Relaxed surfaces of Cs2Sn6Cu6Sc5 (P3m1)

Miller indices refer to the conventional cell with roughly a = 4.4 Å, c = 28.1 Å. A slab's termination, or an adsorbate's site, needn't be the most stable one. Unless it was free, the lattice is the bulk crystal's, which may come from another functional.

A (0001) slab (2 Cs, 6 Cu, 5 Sc and 6 Sn atoms), relaxed in r2SCAN+rVV10 with the first 13 atoms held:
19
Lattice="4.4081 0 0 -2.2041 3.8175 0 0 0 39.3728" pbc="T T F"
Sc 0 0 12.615
Cu 0 2.545 13.61
Sn 2.204 1.273 14.466
Sc 0 2.545 16.255
Cu 2.204 1.273 17.138
Sn 0 0 18.015
Sc 2.204 1.273 19.805
Cu 0 0 20.682
Sn 0 2.545 21.558
Sc 0 0 23.358
Cu 0 2.545 24.211
Sn 2.204 1.273 25.112
Sc 0 2.545 26.876
Cs 0 0 8.232
Sn 0 2.545 10.899
Cu 2.204 1.273 11.323
Cu 2.204 1.273 27.84
Sn 0 0 28.485
Cs 0 2.545 31.152

A (11-22) slab (10 Cs, 30 Cu, 25 Sc and 30 Sn atoms), relaxed in r2SCAN+rVV10 with the first 34 atoms held:
95
Lattice="7.6351 0 0 0 28.5793 0 0 0 27.1333" pbc="T T F"
Sn 5.09 5.618 11.587
Sn 3.818 19.783 11.567
Sc 2.545 7.385 11.863
Cu 5.09 8.258 11.999
Cs 6.363 22.474 11.987
Sn 0 9.124 12.134
Sc 5.09 10.893 12.41
Cu 0 11.759 12.545
Sn 2.545 12.625 12.681
Cs 3.818 27.656 12.796
Sc 0 14.403 12.958
Cu 2.545 15.246 13.09
Sn 6.363 1.759 13.215
Sn 5.09 16.136 13.229
Cu 1.273 2.156 13.277
Sc 3.818 3.449 13.479
Sc 2.545 17.879 13.501
Cu 6.363 4.432 13.632
Cu 5.09 18.829 13.649
Sn 0 19.443 13.745
Sn 1.273 5.278 13.764
Sc 6.363 7.045 14.04
Cu 1.273 7.918 14.177
Cs 2.545 22.134 14.165
Sn 3.818 8.784 14.312
Sc 1.273 10.553 14.588
Cu 3.818 11.419 14.723
Sn 6.363 12.285 14.858
Cs 0 27.316 14.974
Sc 3.818 14.063 15.136
Cu 6.363 14.906 15.267
Sn 2.545 1.419 15.393
Sn 1.273 15.796 15.406
Cu 5.09 1.817 15.455
Cs 2.607 1.728 6.662
Sn 6.173 2.762 8.36
Cu 0.085 12.422 8.405
Sn 2.467 13.267 8.421
Cs 3.097 22.097 8.449
Sc 7.621 15.114 8.7
Sn 5.179 16.723 8.72
Cu 2.649 15.772 8.834
Sn 0.081 19.671 9.043
Cu 1.03 3.448 9.061
Sc 3.785 4.348 9.222
Sn 1.28 6.004 9.24
Sc 2.674 18.341 9.313
Cu 6.449 5.032 9.43
Cu 5.237 19.327 9.394
Sc 6.334 7.698 9.76
Sn 3.889 9.399 9.848
Cu 1.35 8.522 9.851
Cs 7.308 28.323 10.085
Sc 1.418 11.13 10.344
Cu 3.872 12.032 10.302
Sn 6.35 12.904 10.5
Sc 3.885 14.67 10.816
Sn 2.541 2.124 10.866
Cu 6.379 15.553 10.942
Cu 5.125 2.646 10.962
Sn 1.289 16.421 11.087
Sc 7.621 3.784 11.428
Sc 6.393 18.162 11.383
Cu 1.27 19.126 11.439
Cu 2.52 4.782 11.477
Sc 7.611 3.131 15.516
Sc 6.353 17.518 15.592
Cu 2.518 4.118 15.783
Sn 5.083 4.958 15.892
Cu 1.286 18.418 15.874
Sn 3.841 19.239 16.026
Sc 2.576 6.725 16.177
Cu 5.104 7.597 16.318
Sn 7.607 8.446 16.499
Sc 5.025 10.238 16.879
Cu 0.003 11.06 16.905
Sn 2.568 12.007 17.03
Sc 0.017 13.678 17.183
Cs 6.906 21.323 17.151
Cu 2.599 14.549 17.386
Cu 1.1 2.056 17.591
Sc 3.828 2.925 17.713
Sn 5.2 15.274 17.728
Sc 2.778 17.109 17.677
Sn 6.244 1.112 17.816
Cu 6.465 3.664 17.786
Cu 5.294 18.008 17.871
Sn 1.307 4.535 18.28
Sc 6.375 6.294 18.252
Cu 1.391 7.123 18.436
Sn 0.12 17.877 18.351
Sc 1.732 9.765 18.493
Sn 3.952 7.95 18.731
Cs 2.835 27.879 18.748
Cs 7.32 15.173 20.901

A (10-11) slab (6 Cs, 18 Cu, 15 Sc and 18 Sn atoms), relaxed in r2SCAN+rVV10 with the first 21 atoms held:
57
Lattice="4.4081 0 0 2.2041 28.4942 0 0 0 27.4159" pbc="T T F"
Cu 4.408 15.291 11.66
Cu 2.204 8.112 11.973
Sc 4.408 17.932 12.017
Cs 2.204 27.568 12.035
Sc 2.204 10.755 12.33
Sc 4.408 3.459 12.628
Cs 4.408 22.2 12.594
Sn 2.204 16.013 13.041
Sn 4.408 8.81 13.352
Cu 2.204 18.715 13.407
Sn 2.204 1.594 13.66
Cu 4.408 11.453 13.709
Cu 2.204 4.275 14.023
Sc 4.408 14.105 14.067
Sc 2.204 6.895 14.377
Sn 4.408 19.161 14.751
Cu 4.408 1.822 14.975
Sn 2.204 12.151 15.087
Sn 4.408 4.952 15.398
Cu 2.204 14.78 15.443
Cu 4.408 7.601 15.756
Cs 4.408 28.4 7.792
Cs 2.204 21.999 7.992
Cu 4.408 8.555 8.389
Sc 2.204 17.933 8.632
Sc 4.408 11.249 8.799
Sc 2.204 4.186 9.058
Sn 4.408 16.263 9.202
Sn 2.204 9.268 9.494
Cu 4.408 19.075 9.606
Sn 4.408 2.266 9.688
Cu 2.204 11.966 9.931
Sc 2.204 14.571 10.215
Cu 4.408 4.887 10.264
Sc 4.408 7.417 10.707
Sn 2.204 19.732 10.918
Cu 2.204 2.251 11.118
Sn 4.408 12.673 11.356
Sn 2.204 5.492 11.679
Sc 2.204 17.4 15.711
Sc 4.408 10.261 16.154
Sc 2.204 3.006 16.32
Cs 4.408 27.136 16.332
Sn 4.408 15.431 16.716
Sn 2.204 8.369 17.125
Cu 4.408 17.938 17.198
Cs 2.204 20.861 17.506
Sn 4.408 1.253 17.618
Cu 2.204 10.989 17.605
Cu 4.408 3.867 17.926
Sc 2.204 13.622 17.873
Sc 4.408 6.639 18.164
Cu 2.204 2.226 18.685
Sn 4.408 11.9 18.748
Sn 2.204 16.661 18.706
Sn 2.204 4.849 18.922
Cu 4.408 14.566 19.114

A (01-13) slab (6 Cs, 18 Cu, 15 Sc and 18 Sn atoms), relaxed in r2SCAN+rVV10 with the first 22 atoms held:
57
Lattice="4.4081 0 0 -2.2041 30.4714 0 0 0 26.9482" pbc="T T F"
Cu 2.204 2.501 11.683
Sc 0 19.319 11.728
Sc 2.204 15.581 11.87
Sc 0 11.811 12.027
Sc 2.204 8.042 12.182
Sc 0 4.191 12.371
Cu 2.204 20.689 12.545
Cu 0 16.85 12.729
Cu 2.204 13.101 12.876
Cu 0 9.339 13.029
Cu 2.204 5.592 13.176
Sn 0 21.743 13.491
Sn 2.204 18.163 13.57
Cs 2.204 24.745 13.646
Sn 0 14.392 13.726
Sn 2.204 10.63 13.879
Cs 0 0.09 14.034
Sn 0 6.863 14.033
Sn 2.204 3.084 14.193
Cu 0 3.936 15.221
Sc 2.204 20.754 15.265
Sc 0 17.016 15.408
Sc 2.204 17.77 8.323
Sc 0 14.114 8.422
Sc 2.204 10.443 8.597
Sc 0 6.777 8.762
Sc 2.204 3.063 8.965
Cu 2.204 15.37 9.147
Cu 0 19.092 9.112
Cu 0 11.686 9.299
Cu 2.204 8.002 9.455
Cu 0 4.326 9.591
Cs 0 23.166 9.753
Cs 0 29.203 9.8
Sn 2.204 20.251 9.866
Sn 0 16.648 10.044
Sn 2.204 12.96 10.216
Sn 0 1.742 10.444
Sn 0 9.261 10.375
Sn 2.204 5.55 10.505
Sc 2.204 13.235 15.551
Sc 0 9.415 15.688
Sc 2.204 5.579 15.832
Cu 0 22.179 16.138
Cu 2.204 18.304 16.312
Cu 0 14.529 16.446
Cu 2.204 10.758 16.589
Sn 0 19.657 16.803
Cu 0 6.953 16.869
Sn 2.204 15.807 16.954
Sn 0 12.017 17.072
Sn 2.204 23.105 17.055
Sn 2.204 8.288 17.329
Sn 0 4.505 17.822
Cs 2.204 1.646 17.919
Cu 2.204 5.872 18.322
Cs 0 25.565 18.744

A (11-23) slab (10 Cs, 30 Cu, 25 Sc and 30 Sn atoms), relaxed in r2SCAN+rVV10 with the first 51 atoms held:
95
Lattice="7.6351 0 0 3.8175 29.0011 0 0 0 30.2063" pbc="T T F"
Cu 1.273 8.305 12.376
Sc 2.545 18.289 12.45
Cs 3.818 28.091 12.482
Sn 3.818 9.159 12.576
Cu 5.09 19.225 12.67
Sn 7.635 19.831 12.811
Sc 8.908 10.902 12.984
Sn 2.545 1.733 13.101
Cu 5.09 2.125 13.193
Cu 3.818 11.755 13.184
Sn 6.363 12.609 13.384
Cs 10.18 22.482 13.432
Sc 7.635 3.398 13.491
Cu 2.545 4.368 13.718
Sc 3.818 14.361 13.794
Sn 5.09 5.201 13.913
Cu 6.363 15.192 13.989
Sn 8.908 16.069 14.194
Sc 2.545 6.942 14.321
Cu 5.09 7.803 14.522
Sc 6.363 17.786 14.596
Cs 7.635 27.589 14.628
Sn 7.635 8.656 14.722
Cu 8.908 18.723 14.816
Sn 3.818 19.328 14.957
Sc 5.09 10.4 15.13
Sn 6.363 1.231 15.247
Cu 1.273 1.623 15.339
Cu 7.635 11.253 15.33
Sn 2.545 12.106 15.53
Sc 3.818 2.896 15.637
Cs 6.363 21.98 15.578
Cu 6.363 3.865 15.864
Sc 7.635 13.859 15.94
Sn 1.273 4.698 16.059
Cu 2.545 14.689 16.135
Sn 5.09 15.566 16.34
Sc 6.363 6.44 16.467
Cu 1.273 7.3 16.668
Sc 2.545 17.284 16.742
Cs 3.818 27.086 16.774
Sn 3.818 8.154 16.868
Cu 5.09 18.22 16.962
Sn 7.635 18.826 17.103
Sc 8.908 9.897 17.276
Sn 2.545 0.728 17.393
Cu 5.09 1.12 17.485
Cu 3.818 10.75 17.476
Sn 6.363 11.604 17.676
Cs 10.18 21.477 17.724
Sc 7.635 2.393 17.783
Cs 3.763 5.711 6.134
Sn 2.376 3.112 8.425
Cu 4.873 3.719 9.1
Sc 7.593 4.54 9.3
Sn 5.105 6.292 9.55
Cs 3.654 0.021 9.633
Cu 2.592 5.351 9.589
Sc 2.493 7.937 10.128
Cu 5.137 8.772 10.316
Sn 7.642 9.66 10.312
Sn 6.361 2.287 10.847
Cu 1.317 2.744 10.923
Sc 5.11 11.369 10.917
Cu 7.706 12.185 11.127
Sn 2.564 13.12 11.166
Sc 3.799 3.908 11.465
Cu 6.343 4.897 11.608
Sc 7.677 14.84 11.734
Sn 1.253 5.72 11.811
Cu 2.636 15.65 11.932
Sn 5.149 16.595 11.897
Sc 6.384 7.464 12.216
Cu 2.581 3.279 17.882
Sc 3.783 13.357 18.13
Cu 6.354 14.15 18.223
Sn 5.115 4.019 18.309
Sn 8.892 15.123 18.283
Sc 2.556 5.893 18.501
Cu 5.179 6.67 18.72
Sc 6.338 16.729 18.784
Sn 7.708 7.544 19.121
Cu 8.93 17.575 19.176
Sc 5.226 9.31 19.265
Cu 7.761 10.196 19.532
Sn 3.828 18.367 19.454
Sc 8.134 12.905 19.852
Sn 2.655 10.733 19.985
Sc 2.862 15.79 20.622
Cu 3.26 13.094 20.783
Sn 5.608 14.219 20.808
Cs 7.119 20.099 20.921
Cu 5.305 16.918 21.129
Sn 7.79 16.371 21.556
Cs 8.331 12.977 23.565

A (11-22) slab (10 Cs, 30 Cu, 25 Sc and 30 Sn atoms), relaxed in r2SCAN+rVV10 with the first 39 atoms held:
95
Lattice="7.6351 0 0 0 28.5793 0 0 0 28.6371" pbc="T T F"
Sc 1.273 11.233 12.159
Cu 3.818 12.099 12.294
Sn 6.363 12.965 12.43
Cs 0 27.996 12.545
Sc 3.818 14.743 12.707
Cu 6.363 15.586 12.839
Sn 2.545 2.099 12.964
Cu 5.09 2.496 13.026
Sn 1.273 16.476 12.978
Sc 0 3.788 13.228
Sc 6.363 18.219 13.25
Cu 2.545 4.772 13.381
Cu 1.273 19.169 13.398
Sn 5.09 5.618 13.513
Sn 3.818 19.783 13.494
Sc 2.545 7.385 13.789
Cu 5.09 8.258 13.926
Cs 6.363 22.474 13.914
Sn 0 9.124 14.061
Sc 5.09 10.893 14.337
Cu 0 11.759 14.472
Sn 2.545 12.625 14.607
Cs 3.818 27.656 14.723
Sc 0 14.403 14.885
Cu 2.545 15.246 15.016
Sn 6.363 1.759 15.142
Cu 1.273 2.156 15.204
Sn 5.09 16.136 15.155
Sc 3.818 3.449 15.406
Sc 2.545 17.879 15.427
Cu 6.363 4.432 15.559
Cu 5.09 18.829 15.576
Sn 1.273 5.278 15.691
Sn 0 19.443 15.672
Sc 6.363 7.045 15.967
Cu 1.273 7.918 16.103
Cs 2.545 22.134 16.092
Sn 3.818 8.784 16.238
Sc 1.273 10.553 16.515
Cs 3.729 5.554 5.726
Sn 2.373 3.12 8.208
Cu 4.871 3.782 8.827
Sc 7.587 4.619 8.965
Sn 5.093 6.378 9.082
Cu 2.579 5.442 9.198
Sc 2.477 8.063 9.554
Sn 7.631 9.775 9.591
Cs 3.654 0.114 9.658
Cu 5.119 8.901 9.671
Sc 5.11 11.528 10.068
Sn 2.577 13.236 10.128
Cu 0.069 12.349 10.207
Cs 3.11 22.168 10.405
Sc 0.082 15.035 10.626
Sn 5.239 16.725 10.597
Sn 6.355 2.491 10.675
Cu 1.313 2.943 10.717
Cu 2.688 15.784 10.707
Sn 0.113 19.711 10.966
Sc 3.794 4.144 11.171
Cu 6.337 5.144 11.238
Sc 2.711 18.361 11.236
Cu 5.255 19.377 11.284
Sn 1.245 5.984 11.387
Sc 6.374 7.75 11.656
Cu 1.258 8.617 11.787
Sn 3.795 9.471 11.897
Cu 3.826 11.421 16.66
Sn 6.362 12.288 16.786
Sc 3.782 14.071 17.106
Cu 6.353 14.869 17.139
Sn 1.257 15.842 17.126
Cu 4.939 2.39 17.444
Sc 0.013 3.246 17.503
Sc 6.336 17.481 17.502
Sn 2.421 1.469 17.57
Cu 2.647 4.037 17.64
Cu 1.295 18.355 17.832
Sn 5.138 4.919 18.035
Sc 2.527 6.697 18.06
Sn 3.827 19.155 18.051
Cu 5.166 7.522 18.205
Cs 6.734 28.107 18.369
Sn 0.06 8.369 18.538
Sc 5.216 10.15 18.563
Cu 0.122 11.038 18.738
Sc 0.495 13.757 18.86
Sn 2.644 11.601 19.159
Sc 2.86 16.679 19.41
Cs 7.105 21.009 19.36
Sn 5.609 15.13 19.716
Cu 3.263 14.009 19.772
Cu 5.302 17.844 19.829
Sn 0.154 17.338 20.288
Cs 0.702 14.101 22.548

A (01-12) slab (6 Cs, 18 Cu, 15 Sc and 18 Sn atoms), relaxed in r2SCAN+rVV10 with the first 19 atoms held:
57
Lattice="4.4081 0 0 0 29.2513 0 0 0 27.081" pbc="T T F"
Sn 2.204 20.657 11.875
Sc 0 4.366 12.326
Cs 0 23.619 12.393
Sc 2.204 8.212 12.604
Sc 0 11.971 12.906
Sc 2.204 15.733 13.207
Cu 2.204 5.659 13.294
Cs 0 0.094 13.481
Sc 0 19.461 13.517
Cu 0 9.397 13.602
Cu 2.204 13.149 13.905
Sn 2.204 3.047 14
Cu 0 16.888 14.212
Sn 0 6.817 14.299
Cu 2.204 20.721 14.494
Sn 2.204 10.575 14.601
Sn 0 14.328 14.905
Cu 0 3.768 15.124
Sn 2.204 18.09 15.206
Cs 2.204 21.312 8.013
Sn 0 17.612 8.356
Sc 2.204 3.645 8.824
Sc 0 7.365 9.058
Cs 2.204 28.49 9.107
Sc 2.204 11.017 9.305
Cu 0 4.829 9.588
Sc 0 14.73 9.559
Cu 2.204 8.5 9.891
Sn 0 2.149 10.102
Sc 2.204 18.348 10.054
Cu 0 12.191 10.158
Sn 2.204 5.939 10.64
Cu 2.204 15.833 10.591
Cu 0 19.589 10.83
Sn 0 9.648 10.95
Sn 2.204 13.308 11.214
Cu 2.204 2.651 11.426
Sn 0 17.002 11.598
Sn 0 21.764 15.578
Sc 2.204 5.327 15.927
Sc 0 9.162 16.248
Sc 2.204 12.968 16.574
Sc 0 16.768 16.898
Cu 0 6.575 17.118
Sc 2.204 20.403 17.146
Cs 2.204 24.565 17.088
Cu 2.204 10.387 17.304
Cs 2.204 1.176 17.55
Cu 0 14.152 17.615
Sn 2.204 7.842 17.735
Sn 0 4.032 17.77
Sn 0 11.58 17.938
Cu 2.204 17.898 17.955
Cu 0 21.552 18.128
Sn 2.204 15.353 18.275
Cu 2.204 5.326 18.434
Sn 0 19.106 18.753

A (10-13) slab (6 Cs, 18 Cu, 15 Sc and 18 Sn atoms), relaxed in r2SCAN+rVV10 with the first 19 atoms held:
57
Lattice="4.4081 0 0 2.2041 30.4714 0 0 0 26.5522" pbc="T T F"
Sc 2.204 8.463 11.728
Cu 2.204 1.765 11.758
Cs 4.408 26.257 12.079
Cu 2.204 29.624 12.071
Sn 4.408 6.326 12.234
Cu 4.408 13.024 12.204
Sn 2.204 17.439 12.622
Sc 2.204 4.216 12.752
Cu 4.408 8.797 13.236
Sc 4.408 15.493 13.206
Sn 4.408 2.08 13.259
Sn 2.204 13.38 13.722
Sc 4.408 30.358 13.742
Sc 4.408 11.277 14.242
Cu 4.408 4.557 14.263
Sn 2.204 28.295 14.278
Sn 2.204 9.131 14.745
Cu 2.204 15.906 14.746
Cs 4.408 19.484 14.825
Cs 2.204 29.264 7.462
Cu 4.408 2.76 8.37
Sc 4.408 9.815 8.374
Cu 2.204 12.211 8.444
Sn 4.408 16.525 8.546
Sn 2.204 7.742 8.624
Cu 2.204 1.285 8.764
Sc 4.408 5.805 9.199
Sn 4.408 13.631 9.289
Cs 2.204 19.476 9.367
Sn 2.204 3.662 9.652
Cu 2.204 10.125 9.705
Sc 2.204 15.531 10.301
Sc 4.408 1.375 10.381
Sn 4.408 29.741 10.598
Cu 2.204 6.028 10.741
Sc 2.204 12.374 10.926
Cu 4.408 17.092 11.133
Sn 4.408 10.457 11.281
Cu 4.408 0.388 15.235
Sc 4.408 7.024 15.251
Cu 2.204 11.563 15.706
Sn 2.204 4.984 15.816
Cu 4.408 28.239 15.75
Sc 4.408 2.795 16.179
Sn 4.408 16.154 16.277
Sc 2.204 14.002 16.619
Cu 2.204 7.435 16.803
Cs 2.204 25.343 16.845
Sn 2.204 0.673 16.869
Sc 2.204 29.162 17.195
Sn 4.408 11.858 17.266
Cu 2.204 3.133 17.615
Sc 2.204 9.918 17.832
Sn 4.408 8.05 18.076
Cu 4.408 14.297 18.064
Sn 4.408 28.097 18.499
Cs 2.204 17.199 19.135

A (01-11) slab (6 Cs, 18 Cu, 15 Sc and 18 Sn atoms), relaxed in r2SCAN+rVV10 with the first 24 atoms held:
57
Lattice="4.4081 0 0 -2.2041 28.4942 0 0 0 29.3897" pbc="T T F"
Cu 2.204 20.42 12.456
Cs 2.204 0.608 12.566
Sc 0 8.771 12.746
Sn 2.204 17.718 12.821
Cu 0 6.15 13.101
Sn 0 3.469 13.463
Sc 2.204 12.46 13.532
Sn 0 21.206 13.633
Cu 2.204 9.817 13.889
Sn 2.204 7.169 14.247
Sc 0 16.151 14.317
Cs 2.204 24.076 14.53
Cu 2.204 4.038 14.67
Cu 0 13.499 14.675
Sn 0 10.856 15.033
Sc 2.204 19.807 15.107
Cu 2.204 17.167 15.464
Sc 0 5.505 15.756
Sn 2.204 14.538 15.819
Cu 0 20.931 16.239
Cs 0 1.12 16.349
Sc 2.204 9.282 16.53
Sn 0 18.23 16.604
Cu 2.204 6.662 16.884
Cs 0 0.288 8.281
Sc 0 4.737 8.397
Sc 2.204 8.39 9.121
Cu 2.204 5.81 9.304
Sn 2.204 3.082 9.472
Sc 0 11.996 9.876
Cu 0 9.411 10.095
Cs 0 22.976 10.259
Sn 0 6.768 10.506
Sc 2.204 15.622 10.646
Cu 0 3.409 10.853
Cu 2.204 13.034 10.862
Sn 2.204 10.406 11.298
Sc 0 19.206 11.462
Cu 0 16.653 11.652
Sc 2.204 4.97 11.948
Sn 0 14.037 12.067
Sn 2.204 3.982 17.335
Sc 0 12.975 17.299
Sn 2.204 21.845 17.475
Cu 0 10.332 17.734
Sn 0 7.74 17.806
Sc 2.204 16.719 18.119
Cu 0 5.13 18.225
Sn 2.204 11.447 18.514
Cu 2.204 14.029 18.48
Sc 0 20.283 18.744
Sn 0 15.094 19.314
Cu 0 17.654 19.352
Cs 0 24.055 19.751
Cu 2.204 21.131 20.011
Sn 2.204 18.589 20.5
Sn 0 20.175 21.822

A (01-13) slab (6 Cs, 18 Cu, 15 Sc and 18 Sn atoms), relaxed in r2SCAN+rVV10 with the first 22 atoms held:
57
Lattice="4.4081 0 0 -2.2041 30.4714 0 0 0 28.567" pbc="T T F"
Sn 2.204 5.428 12.114
Cs 0 29.127 12.115
Sn 0 1.65 12.274
Cu 2.204 2.501 13.302
Sc 0 19.319 13.346
Sc 2.204 15.581 13.489
Sc 0 11.811 13.645
Sc 2.204 8.042 13.801
Sc 0 4.191 13.989
Cu 2.204 20.689 14.164
Cu 0 16.85 14.348
Cu 2.204 13.101 14.495
Cu 0 9.339 14.648
Cu 2.204 5.592 14.795
Sn 0 21.743 15.11
Sn 2.204 18.163 15.189
Sn 0 14.392 15.345
Cs 2.204 24.745 15.265
Sn 2.204 10.63 15.497
Cs 0 0.09 15.653
Sn 0 6.863 15.652
Sn 2.204 3.084 15.811
Cs 2.204 20.84 7.812
Sc 2.204 17.753 9.986
Sc 0 14.113 10.072
Sc 2.204 10.394 10.236
Sc 0 6.679 10.421
Sc 2.204 2.886 10.633
Cu 0 19.164 10.579
Cu 2.204 15.347 10.794
Cu 0 11.656 10.92
Cu 2.204 7.927 11.082
Cu 0 4.188 11.205
Sn 2.204 20.313 11.498
Cs 0 23.284 11.627
Sn 0 16.676 11.683
Sn 2.204 12.933 11.839
Sn 0 9.218 11.991
Sc 2.204 20.732 16.802
Cu 0 3.809 16.97
Sc 0 17.068 17.031
Sc 2.204 13.244 17.17
Sc 0 9.425 17.305
Sc 2.204 5.551 17.459
Cu 0 22.2 17.729
Cu 2.204 18.332 17.942
Cu 0 14.552 18.057
Cu 2.204 10.768 18.205
Sn 0 19.708 18.432
Cu 0 6.953 18.476
Sn 2.204 15.83 18.558
Sn 2.204 23.118 18.603
Sn 0 12.033 18.688
Sn 2.204 8.289 18.925
Sn 0 4.531 19.498
Cs 2.204 1.702 19.623
Cu 2.204 5.891 19.952
